Relaxed structures from a DFT study of the (32-52) twin boundary in hcp Ru

They can include metastable forms and reference structures, such as a clean host or a free molecule. Learned potentials proposed many of the starting structures, and made any amorphous part.

One form of the boundary (Ru88), relaxed in r2SCAN:
88
Lattice="5.0477 0 0 0.7467 10.2643 0 0 0 23.5113" pbc="T T T"
Ru 3.502 5.653 0.148
Ru 2.431 8.053 0.507
Ru 1.327 1.532 0.565
Ru 5.282 3.912 0.936
Ru 4.954 7.685 1.193
Ru 3.873 10.068 1.499
Ru 2.755 3.586 1.655
Ru 1.694 5.952 2.05
Ru 1.343 9.735 2.186
Ru 4.56 1.849 2.476
Ru 4.224 5.613 2.731
Ru 3.123 7.99 3.088
Ru 2.059 1.505 3.157
Ru 0.934 3.857 3.549
Ru 0.649 7.652 3.718
Ru 4.552 9.963 4.112
Ru 3.411 3.491 4.271
Ru 2.567 5.923 4.769
Ru 2 9.662 4.8
Ru 0.24 1.737 4.942
Ru 5.142 6.351 5.621
Ru 2.693 1.38 5.7
Ru 1.339 3.986 6.037
Ru 3.435 8.266 6.286
Ru 3.76 4.502 6.714
Ru 0.88 8.608 6.988
Ru 4.759 2.13 7.183
Ru 1.953 6.246 7.426
Ru 2.277 2.46 7.894
Ru 3.376 0.067 7.969
Ru 4.499 6.57 8.176
Ru 0.498 4.206 8.616
Ru 0.813 0.422 8.745
Ru 2.662 8.314 8.958
Ru 3.021 4.567 9.255
Ru 4.093 2.192 9.714
Ru 5.19 8.65 9.715
Ru 1.229 6.291 10.113
Ru 1.575 2.524 10.364
Ru 2.658 0.128 10.6
Ru 3.744 6.655 10.802
Ru 4.811 4.266 11.203
Ru 0.136 0.476 11.318
Ru 1.952 8.363 11.633
Ru 2.292 4.611 11.904
Ru 3.363 2.211 12.263
Ru 4.468 8.732 12.321
Ru 0.512 6.353 12.692
Ru 0.84 2.579 12.949
Ru 1.922 0.196 13.254
Ru 3.039 6.678 13.41
Ru 4.1 4.312 13.805
Ru 4.452 0.529 13.942
Ru 1.234 8.416 14.232
Ru 1.57 4.652 14.487
Ru 2.672 2.275 14.843
Ru 3.736 8.759 14.913
Ru 4.86 6.407 15.305
Ru 5.145 2.612 15.474
Ru 1.243 0.302 15.868
Ru 2.384 6.773 16.026
Ru 3.228 4.342 16.524
Ru 3.795 0.602 16.556
Ru 5.554 8.527 16.698
Ru 0.652 3.913 17.377
Ru 3.101 8.885 17.455
Ru 4.455 6.279 17.792
Ru 2.36 1.998 18.041
Ru 2.034 5.763 18.47
Ru 4.915 1.657 18.744
Ru 1.036 8.134 18.939
Ru 3.842 4.018 19.182
Ru 3.517 7.804 19.65
Ru 2.418 10.198 19.725
Ru 1.296 3.694 19.931
Ru 5.296 6.058 20.372
Ru 4.981 9.843 20.501
Ru 3.133 1.951 20.713
Ru 2.773 5.697 21.01
Ru 0.605 1.614 21.47
Ru 1.701 8.073 21.469
Ru 4.565 3.973 21.869
Ru 4.22 7.741 22.12
Ru 3.137 10.137 22.355
Ru 2.05 3.61 22.557
Ru 0.983 5.998 22.958
Ru 5.658 9.788 23.074
Ru 3.842 1.901 23.389

One form of the boundary (Ru92), relaxed in r2SCAN:
92
Lattice="5.0477 0 0 0.7467 10.2643 0 0 0 24.5802" pbc="T T T"
Ru 3.854 6.697 0.138
Ru 2.792 9.074 0.486
Ru 1.695 2.551 0.679
Ru 0.611 4.958 1.031
Ru 5.316 8.707 1.197
Ru 3.503 0.825 1.558
Ru 3.145 4.588 1.708
Ru 2.051 6.98 2.038
Ru 0.974 0.469 2.241
Ru 4.948 2.847 2.606
Ru 4.579 6.647 2.768
Ru 3.504 9.005 3.112
Ru 2.416 2.515 3.273
Ru 1.333 4.903 3.601
Ru 0.986 8.67 3.811
Ru 4.199 0.775 4.146
Ru 3.88 4.559 4.268
Ru 2.748 6.916 4.646
Ru 1.725 0.436 4.78
Ru 0.582 2.747 5.213
Ru 5.225 6.557 5.384
Ru 3.074 2.442 5.884
Ru 4.386 9.004 5.859
Ru 2.07 4.794 6.057
Ru 1.904 9.47 6.721
Ru 4.516 4.426 6.804
Ru 3.138 7.093 7.13
Ru 4.496 1.104 7.418
Ru 5.567 7.603 7.809
Ru 1.941 1.45 8.111
Ru 1.517 5.227 8.28
Ru 3.762 9.345 8.523
Ru 4.082 5.558 8.979
Ru 5.189 3.166 9.087
Ru 1.261 9.675 9.285
Ru 2.305 7.306 9.71
Ru 2.624 3.517 9.852
Ru 3.725 1.147 10.071
Ru 4.827 7.665 10.355
Ru 1.206 1.481 10.831
Ru 0.849 5.281 10.805
Ru 3.037 9.397 11.214
Ru 3.377 5.617 11.454
Ru 4.466 3.209 11.72
Ru 5.552 9.759 11.905
Ru 1.574 7.376 12.283
Ru 1.941 3.568 12.428
Ru 3.003 1.191 12.776
Ru 4.099 7.713 12.969
Ru 5.183 5.306 13.321
Ru 0.478 1.557 13.487
Ru 2.291 9.439 13.848
Ru 2.649 5.677 13.998
Ru 3.743 3.284 14.328
Ru 4.82 9.796 14.531
Ru 0.847 7.417 14.896
Ru 1.215 3.618 15.058
Ru 2.29 1.259 15.402
Ru 3.378 7.749 15.563
Ru 4.462 5.362 15.891
Ru 4.809 1.594 16.101
Ru 1.596 9.489 16.436
Ru 1.915 5.705 16.558
Ru 3.046 3.349 16.936
Ru 4.069 9.828 17.07
Ru 5.212 7.517 17.503
Ru 0.569 3.707 17.674
Ru 1.408 1.26 18.149
Ru 2.721 7.823 18.174
Ru 3.725 5.47 18.347
Ru 3.891 0.795 19.011
Ru 1.279 5.839 19.094
Ru 2.656 3.171 19.42
Ru 1.299 9.161 19.708
Ru 0.227 2.662 20.099
Ru 3.853 8.814 20.401
Ru 4.277 5.037 20.57
Ru 2.032 0.919 20.814
Ru 1.712 4.706 21.269
Ru 0.606 7.098 21.377
Ru 4.533 0.589 21.575
Ru 3.489 2.959 22
Ru 3.17 6.747 22.142
Ru 2.069 9.118 22.362
Ru 0.968 2.599 22.645
Ru 4.946 4.983 23.095
Ru 4.588 8.783 23.121
Ru 2.757 0.868 23.504
Ru 2.417 4.647 23.744
Ru 1.328 7.056 24.01
Ru 0.242 0.506 24.195
Ru 4.221 2.888 24.573

One form of the boundary (Ru90), relaxed in r2SCAN:
90
Lattice="5.0477 0 0 0.7467 10.2643 0 0 0 24.0592" pbc="T T T"
Ru 2.696 5.083 0.292
Ru 2.347 8.875 0.358
Ru 0.525 0.978 0.793
Ru 5.242 4.751 1.052
Ru 4.127 7.155 1.223
Ru 3.051 0.602 1.479
Ru 1.984 2.985 1.885
Ru 1.613 6.792 1.953
Ru 5.592 9.163 2.312
Ru 4.499 2.646 2.567
Ru 3.414 5.047 2.865
Ru 3.072 8.813 3.019
Ru 1.25 0.924 3.429
Ru 0.895 4.686 3.564
Ru 4.869 7.095 3.865
Ru 3.783 0.556 4.126
Ru 2.697 2.915 4.489
Ru 2.372 6.736 4.546
Ru 1.258 9.084 4.976
Ru 5.218 2.605 5.192
Ru 4.153 4.942 5.44
Ru 3.79 8.78 5.655
Ru 1.957 0.871 6.102
Ru 1.649 4.66 6.077
Ru 0.564 6.994 6.341
Ru 4.503 0.558 6.704
Ru 3.349 2.924 7.113
Ru 3.125 6.62 7.097
Ru 1.792 8.908 7.609
Ru 0.75 2.774 7.827
Ru 4.242 9.309 8.339
Ru 2.001 4.842 8.509
Ru 5.28 6.941 8.817
Ru 1.691 0.826 8.976
Ru 4.374 4.431 9.159
Ru 2.762 7.329 9.527
Ru 4.153 1.361 9.626
Ru 0.986 9.195 10.18
Ru 2.355 3.086 10.596
Ru 1.196 5.51 10.659
Ru 3.517 9.563 10.884
Ru 4.873 3.397 11.397
Ru 4.519 7.218 11.383
Ru 0.941 1.062 11.648
Ru 2.006 7.56 12.027
Ru 3.098 5.181 12.322
Ru 3.448 1.389 12.387
Ru 5.269 9.286 12.823
Ru 0.552 5.513 13.082
Ru 1.667 3.109 13.253
Ru 2.743 9.663 13.508
Ru 3.811 7.279 13.914
Ru 4.182 3.473 13.983
Ru 0.202 1.101 14.342
Ru 1.295 7.619 14.596
Ru 2.38 5.217 14.895
Ru 2.723 1.451 15.048
Ru 4.544 9.34 15.459
Ru 4.9 5.578 15.593
Ru 0.926 3.169 15.895
Ru 2.011 9.708 16.155
Ru 3.098 7.349 16.518
Ru 3.422 3.529 16.575
Ru 4.536 1.18 17.006
Ru 0.576 7.659 17.222
Ru 1.642 5.323 17.47
Ru 2.004 1.485 17.685
Ru 4.145 5.604 18.106
Ru 3.838 9.393 18.131
Ru 5.23 3.271 18.371
Ru 1.292 9.706 18.733
Ru 2.67 3.644 19.127
Ru 2.445 7.341 19.142
Ru 4.002 1.356 19.639
Ru 5.045 7.491 19.856
Ru 1.552 0.955 20.369
Ru 3.793 5.422 20.538
Ru 0.515 3.323 20.847
Ru 4.104 9.439 21.006
Ru 1.421 5.833 21.188
Ru 3.032 2.935 21.556
Ru 1.642 8.903 21.656
Ru 4.808 1.069 22.21
Ru 3.439 7.179 22.626
Ru 4.599 4.754 22.689
Ru 2.278 0.701 22.914
Ru 1.275 3.046 23.412
Ru 0.921 6.867 23.427
Ru 4.853 9.203 23.678
Ru 3.788 2.704 24.057

One form of the boundary (Ru182), relaxed in r2SCAN:
182
Lattice="10.0955 0 0 0.7467 10.2643 0 0 0 24.3012" pbc="T T T"
Ru 4.599 8.17 0.144
Ru 9.638 8.159 0.158
Ru 3.487 1.704 0.262
Ru 8.51 1.727 0.274
Ru 2.414 4.082 0.606
Ru 7.455 4.089 0.615
Ru 2.07 7.826 0.834
Ru 7.111 7.825 0.82
Ru 0.972 10.227 1.178
Ru 6.034 10.229 1.175
Ru 4.937 3.73 1.296
Ru 9.98 3.727 1.329
Ru 3.871 6.1 1.693
Ru 8.906 6.104 1.702
Ru 3.519 9.868 1.84
Ru 8.55 9.858 1.867
Ru 1.675 2.004 2.161
Ru 6.714 2.002 2.162
Ru 1.328 5.745 2.398
Ru 6.404 5.743 2.413
Ru 5.34 8.12 2.749
Ru 10.366 8.114 2.76
Ru 4.204 1.666 2.863
Ru 9.25 1.655 2.868
Ru 3.134 4.033 3.224
Ru 8.173 4.01 3.287
Ru 2.814 7.794 3.425
Ru 7.835 7.769 3.46
Ru 1.698 10.157 3.699
Ru 6.764 10.167 3.773
Ru 0.627 3.665 3.943
Ru 5.648 3.705 3.904
Ru 9.595 5.996 4.352
Ru 4.586 6.082 4.364
Ru 4.265 9.824 4.36
Ru 9.284 9.838 4.42
Ru 7.429 1.969 4.716
Ru 2.383 1.937 4.778
Ru 2.074 5.704 4.949
Ru 7.097 5.674 5.091
Ru 0.963 7.999 5.315
Ru 9.938 1.508 5.417
Ru 6.021 8.054 5.365
Ru 4.953 1.638 5.483
Ru 8.961 3.9 5.945
Ru 3.885 3.95 5.853
Ru 8.512 7.789 6.003
Ru 3.464 7.705 6.068
Ru 2.474 10.042 6.113
Ru 6.352 3.757 6.607
Ru 1.492 4.135 6.726
Ru 5.019 9.864 6.822
Ru 9.92 9.671 6.852
Ru 7.854 1.721 7.176
Ru 2.895 1.901 7.253
Ru 4.925 5.984 7.312
Ru 9.919 6.112 7.322
Ru 7.469 9.55 7.678
Ru 10.238 2.339 7.856
Ru 5.399 1.669 7.998
Ru 2.333 6.438 8.036
Ru 7.379 6.5 8.078
Ru 1.889 10.201 8.337
Ru 3.401 4.081 8.528
Ru 8.403 4.055 8.518
Ru 10.597 8.131 9.044
Ru 5.519 8.161 9.03
Ru 3.608 0.27 9.06
Ru 8.772 0.276 9.061
Ru 5.93 4.373 9.247
Ru 0.877 4.405 9.262
Ru 1.911 2.043 9.743
Ru 7.044 2.04 9.796
Ru 8.049 8.45 9.808
Ru 2.97 8.474 9.855
Ru 4.123 6.143 10.038
Ru 9.146 6.115 10.082
Ru 4.455 2.374 10.375
Ru 9.522 2.422 10.382
Ru 6.296 10.256 10.71
Ru 6.614 6.449 10.778
Ru 1.581 6.461 10.819
Ru 0.482 0.017 10.856
Ru 2.657 4.121 11.214
Ru 7.703 4.115 11.215
Ru 3.005 0.336 11.502
Ru 8.037 0.341 11.485
Ru 4.85 8.192 11.681
Ru 9.884 8.196 11.698
Ru 5.168 4.475 11.894
Ru 10.226 4.478 11.927
Ru 1.204 2.106 12.309
Ru 6.243 2.095 12.295
Ru 2.332 8.537 12.424
Ru 7.355 8.56 12.413
Ru 3.387 6.176 12.766
Ru 8.428 6.182 12.756
Ru 3.731 2.44 12.971
Ru 8.772 2.438 12.985
Ru 4.809 0.035 13.326
Ru 9.87 0.037 13.328
Ru 5.905 6.534 13.446
Ru 0.863 6.538 13.479
Ru 6.971 4.164 13.844
Ru 1.936 4.16 13.853
Ru 2.292 0.406 14.018
Ru 7.323 0.396 13.99
Ru 4.128 8.262 14.313
Ru 9.167 8.26 14.311
Ru 9.514 4.519 14.548
Ru 4.438 4.522 14.564
Ru 5.502 2.145 14.9
Ru 0.476 2.15 14.911
Ru 1.592 8.61 15.019
Ru 6.639 8.598 15.014
Ru 7.708 6.231 15.374
Ru 2.669 6.255 15.438
Ru 3.008 2.495 15.61
Ru 8.029 2.47 15.576
Ru 9.144 0.107 15.85
Ru 4.078 0.097 15.924
Ru 5.194 6.559 16.055
Ru 10.215 6.599 16.093
Ru 6.577 0.44 16.511
Ru 6.256 4.182 16.514
Ru 1.247 4.268 16.502
Ru 1.558 0.426 16.571
Ru 3.413 8.296 16.866
Ru 8.459 8.327 16.929
Ru 8.768 4.561 17.099
Ru 3.746 4.59 17.241
Ru 4.821 2.21 17.516
Ru 9.879 2.265 17.466
Ru 5.889 8.627 17.633
Ru 0.904 8.756 17.567
Ru 6.957 6.314 18.004
Ru 1.881 6.364 18.096
Ru 2.33 2.475 18.154
Ru 7.378 2.559 18.218
Ru 8.368 0.222 18.264
Ru 4.49 6.507 18.758
Ru 9.35 6.129 18.877
Ru 5.823 0.401 18.972
Ru 0.923 0.593 19.003
Ru 2.988 8.543 19.326
Ru 7.948 8.363 19.404
Ru 0.923 4.153 19.472
Ru 5.917 4.281 19.462
Ru 3.373 0.715 19.829
Ru 0.604 7.925 20.007
Ru 5.443 8.595 20.149
Ru 3.463 3.765 20.229
Ru 8.509 3.826 20.187
Ru 8.954 0.064 20.488
Ru 2.439 6.209 20.668
Ru 7.441 6.183 20.678
Ru 0.245 2.133 21.195
Ru 5.323 2.103 21.18
Ru 2.07 9.989 21.212
Ru 7.234 9.994 21.21
Ru 4.912 5.891 21.397
Ru 9.965 5.859 21.413
Ru 3.798 8.224 21.947
Ru 8.931 8.222 21.894
Ru 2.793 1.814 21.958
Ru 7.872 1.79 22.006
Ru 1.696 4.149 22.233
Ru 6.719 4.121 22.188
Ru 1.32 7.842 22.532
Ru 6.387 7.89 22.526
Ru 4.546 0.008 22.861
Ru 4.228 3.815 22.928
Ru 9.261 3.804 22.969
Ru 10.36 10.247 23.007
Ru 3.14 6.149 23.365
Ru 8.185 6.143 23.365
Ru 2.805 9.923 23.635
Ru 7.837 9.929 23.653
Ru 0.959 2.068 23.848
Ru 5.992 2.072 23.831
Ru 5.674 5.789 24.045
Ru 0.616 5.787 24.077

One form of the boundary (Ru90), relaxed in r2SCAN:
90
Lattice="5.0477 0 0 0.7467 10.2643 0 0 0 24.0326" pbc="T T T"
Ru 3.452 6.185 0.133
Ru 2.382 8.559 0.484
Ru 1.267 2.076 0.558
Ru 5.231 4.449 0.97
Ru 4.909 8.193 1.226
Ru 3.077 0.346 1.339
Ru 2.72 4.11 1.655
Ru 1.627 6.424 2.086
Ru 0.559 0.002 2.215
Ru 4.552 2.394 2.498
Ru 4.176 6.092 2.793
Ru 2.032 2.085 3.057
Ru 3.046 8.366 3.083
Ru 0.938 4.383 3.616
Ru 3.538 0.233 3.747
Ru 5.592 8.105 3.861
Ru 3.429 4.013 4.363
Ru 0.39 1.494 4.824
Ru 2.409 6.451 4.793
Ru 2.412 9.449 5.228
Ru 2.922 1.772 5.589
Ru 4.978 5.992 5.606
Ru 5.014 9.79 5.956
Ru 1.234 3.658 6.194
Ru 3.465 7.767 6.781
Ru 3.786 3.942 6.911
Ru 4.888 1.647 7.308
Ru 0.916 8.019 7.428
Ru 1.99 5.696 7.692
Ru 2.341 1.95 8.048
Ru 4.143 9.805 8.307
Ru 4.526 6.027 8.411
Ru 0.555 3.689 8.837
Ru 1.623 10.173 8.982
Ru 2.733 7.795 9.297
Ru 3.062 4.015 9.503
Ru 4.143 1.661 9.917
Ru 5.265 8.126 9.991
Ru 1.272 5.745 10.345
Ru 1.607 2.011 10.598
Ru 3.445 9.876 10.87
Ru 3.797 6.11 11.057
Ru 4.869 3.731 11.453
Ru 0.903 10.231 11.562
Ru 2 7.835 11.918
Ru 2.343 4.079 12.149
Ru 3.412 1.705 12.5
Ru 4.528 8.189 12.575
Ru 0.563 5.815 12.986
Ru 0.885 2.072 13.242
Ru 2.718 9.919 13.355
Ru 3.075 6.154 13.671
Ru 4.167 3.84 14.102
Ru 5.236 10.263 14.231
Ru 1.243 7.87 14.515
Ru 1.619 4.172 14.81
Ru 2.749 1.898 15.099
Ru 3.762 8.179 15.073
Ru 4.857 5.881 15.632
Ru 2.256 10.031 15.763
Ru 0.203 2.159 15.878
Ru 2.365 6.251 16.379
Ru 3.385 3.814 16.809
Ru 5.404 8.77 16.84
Ru 3.383 0.816 17.244
Ru 0.816 4.272 17.623
Ru 2.873 8.492 17.605
Ru 0.781 0.474 17.972
Ru 4.56 6.607 18.21
Ru 2.329 2.497 18.797
Ru 2.009 6.323 18.927
Ru 0.906 8.617 19.324
Ru 4.879 2.245 19.444
Ru 3.805 4.568 19.709
Ru 3.454 8.315 20.064
Ru 1.651 0.46 20.323
Ru 1.269 4.238 20.427
Ru 5.24 6.575 20.854
Ru 4.171 0.091 20.998
Ru 3.061 2.47 21.314
Ru 2.732 6.25 21.52
Ru 1.651 8.603 21.934
Ru 0.529 2.139 22.007
Ru 4.522 4.519 22.361
Ru 4.188 8.253 22.614
Ru 2.349 0.389 22.886
Ru 1.998 4.155 23.073
Ru 0.925 6.533 23.469
Ru 4.892 0.034 23.578
Ru 3.794 2.43 23.934

The cleaved cell (Ru88), relaxed in r2SCAN:
88
Lattice="5.0477 0 0 0.7467 10.2643 0 0 0 36.5113" pbc="T T F"
Ru 5.168 6.548 6.889
Ru 1.244 4.153 7.21
Ru 1.581 0.401 7.385
Ru 3.399 8.283 7.674
Ru 3.8 4.57 7.82
Ru 4.839 2.177 8.175
Ru 0.911 8.665 8.293
Ru 1.95 6.287 8.615
Ru 2.325 2.46 8.841
Ru 3.379 0.11 9.126
Ru 4.466 6.57 9.348
Ru 0.515 4.197 9.668
Ru 0.845 0.454 9.85
Ru 2.677 8.328 10.193
Ru 3.027 4.573 10.378
Ru 4.112 2.188 10.739
Ru 5.196 8.695 10.896
Ru 1.234 6.3 11.256
Ru 1.591 2.55 11.431
Ru 2.659 0.168 11.752
Ru 3.753 6.66 11.955
Ru 4.825 4.267 12.317
Ru 0.135 0.512 12.463
Ru 1.955 8.382 12.793
Ru 2.304 4.624 13.012
Ru 3.37 2.231 13.362
Ru 4.473 8.749 13.469
Ru 0.519 6.359 13.83
Ru 0.849 2.595 14.05
Ru 1.927 0.218 14.387
Ru 3.042 6.694 14.561
Ru 4.112 4.328 14.919
Ru 4.456 0.554 15.065
Ru 1.237 8.438 15.379
Ru 1.583 4.668 15.613
Ru 2.677 2.293 15.952
Ru 3.74 8.776 16.057
Ru 4.869 6.417 16.443
Ru 5.15 2.631 16.589
Ru 1.248 0.321 16.996
Ru 2.392 6.784 17.17
Ru 3.802 0.625 17.679
Ru 3.242 4.344 17.651
Ru 5.558 8.545 17.838
Ru 0.668 3.895 18.513
Ru 3.111 8.907 18.593
Ru 4.476 6.269 18.926
Ru 2.379 1.994 19.194
Ru 2.051 5.754 19.605
Ru 4.933 1.648 19.892
Ru 1.051 8.131 20.071
Ru 3.856 4.013 20.312
Ru 3.532 7.8 20.778
Ru 2.429 10.194 20.867
Ru 1.307 3.689 21.072
Ru 5.31 6.055 21.502
Ru 4.994 9.841 21.637
Ru 3.147 1.95 21.848
Ru 2.79 5.691 22.147
Ru 0.617 1.607 22.62
Ru 1.719 8.073 22.6
Ru 4.579 3.962 23.013
Ru 4.237 7.732 23.251
Ru 3.15 10.139 23.506
Ru 2.059 3.6 23.699
Ru 0.995 5.985 24.077
Ru 5.673 9.788 24.21
Ru 3.855 1.9 24.538
Ru 3.519 5.654 24.782
Ru 2.442 8.051 25.126
Ru 1.337 1.537 25.243
Ru 5.302 3.919 25.61
Ru 4.966 7.684 25.816
Ru 3.877 10.078 26.144
Ru 2.782 3.557 26.313
Ru 1.702 5.946 26.688
Ru 1.368 9.698 26.866
Ru 4.57 1.805 27.161
Ru 4.235 5.603 27.401
Ru 3.177 7.953 27.708
Ru 2.053 1.519 27.896
Ru 1.017 3.89 28.214
Ru 0.646 7.679 28.362
Ru 4.649 10.075 28.703
Ru 3.501 3.512 28.841
Ru 2.435 5.886 29.143
Ru 2.097 9.664 29.321
Ru 0.224 1.784 29.623

The cleaved cell (Ru88, net moment 0.2 μB), relaxed in r2SCAN:
88
Lattice="5.0477 0 0 0.7467 10.2643 0 0 0 36.5113" pbc="T T F"
Ru 2.623 6.23 6.723
Ru 2.934 2.466 6.873
Ru 4.044 0.077 7.2
Ru 5.173 6.592 7.32
Ru 1.19 4.231 7.671
Ru 1.563 0.469 7.818
Ru 3.362 8.323 8.093
Ru 3.725 4.573 8.278
Ru 4.766 2.193 8.605
Ru 0.826 8.635 8.811
Ru 1.908 6.281 9.171
Ru 2.239 2.51 9.332
Ru 3.343 0.132 9.677
Ru 4.427 6.644 9.846
Ru 0.46 4.26 10.218
Ru 0.812 0.499 10.373
Ru 2.637 8.373 10.726
Ru 2.988 4.61 10.914
Ru 4.059 2.227 11.238
Ru 5.158 8.734 11.412
Ru 1.185 6.338 11.785
Ru 1.536 2.586 11.951
Ru 2.607 0.198 12.292
Ru 3.706 6.689 12.464
Ru 4.777 4.298 12.829
Ru 0.084 0.551 12.971
Ru 1.917 8.422 13.308
Ru 2.255 4.661 13.531
Ru 3.326 2.271 13.877
Ru 4.435 8.783 13.999
Ru 0.468 6.398 14.356
Ru 0.803 2.636 14.57
Ru 1.88 0.254 14.909
Ru 2.994 6.729 15.078
Ru 4.066 4.364 15.44
Ru 4.409 0.588 15.585
Ru 1.195 8.47 15.901
Ru 1.536 4.7 16.137
Ru 2.633 2.328 16.468
Ru 3.696 8.81 16.576
Ru 4.823 6.453 16.959
Ru 5.104 2.664 17.102
Ru 1.201 0.356 17.522
Ru 2.35 6.816 17.691
Ru 3.757 0.659 18.198
Ru 3.203 4.372 18.173
Ru 5.514 8.582 18.362
Ru 0.633 3.915 19.031
Ru 3.07 8.932 19.111
Ru 4.438 6.297 19.442
Ru 2.343 2.02 19.72
Ru 2.013 5.774 20.122
Ru 4.896 1.67 20.412
Ru 1.02 8.149 20.59
Ru 3.824 4.038 20.836
Ru 3.498 7.824 21.293
Ru 2.399 10.215 21.378
Ru 1.278 3.71 21.597
Ru 5.276 6.073 22.028
Ru 4.963 9.861 22.156
Ru 3.112 1.969 22.38
Ru 2.756 5.708 22.663
Ru 0.58 1.629 23.14
Ru 1.69 8.091 23.121
Ru 4.55 3.984 23.52
Ru 4.213 7.766 23.763
Ru 3.115 10.169 24.014
Ru 2.037 3.623 24.228
Ru 0.969 6.011 24.605
Ru 5.641 9.809 24.719
Ru 3.821 1.919 25.082
Ru 3.486 5.672 25.291
Ru 2.412 8.063 25.653
Ru 1.309 1.558 25.775
Ru 5.271 3.933 26.137
Ru 4.94 7.686 26.352
Ru 3.847 10.067 26.656
Ru 2.748 3.607 26.841
Ru 1.698 5.95 27.205
Ru 1.338 9.769 27.361
Ru 4.545 1.882 27.693
Ru 4.216 5.651 27.844
Ru 3.141 8.019 28.227
Ru 2.016 1.456 28.344
Ru 0.93 3.845 28.6
Ru 0.605 7.704 28.827
Ru 4.567 10.074 29.19
Ru 2.049 9.677 29.788
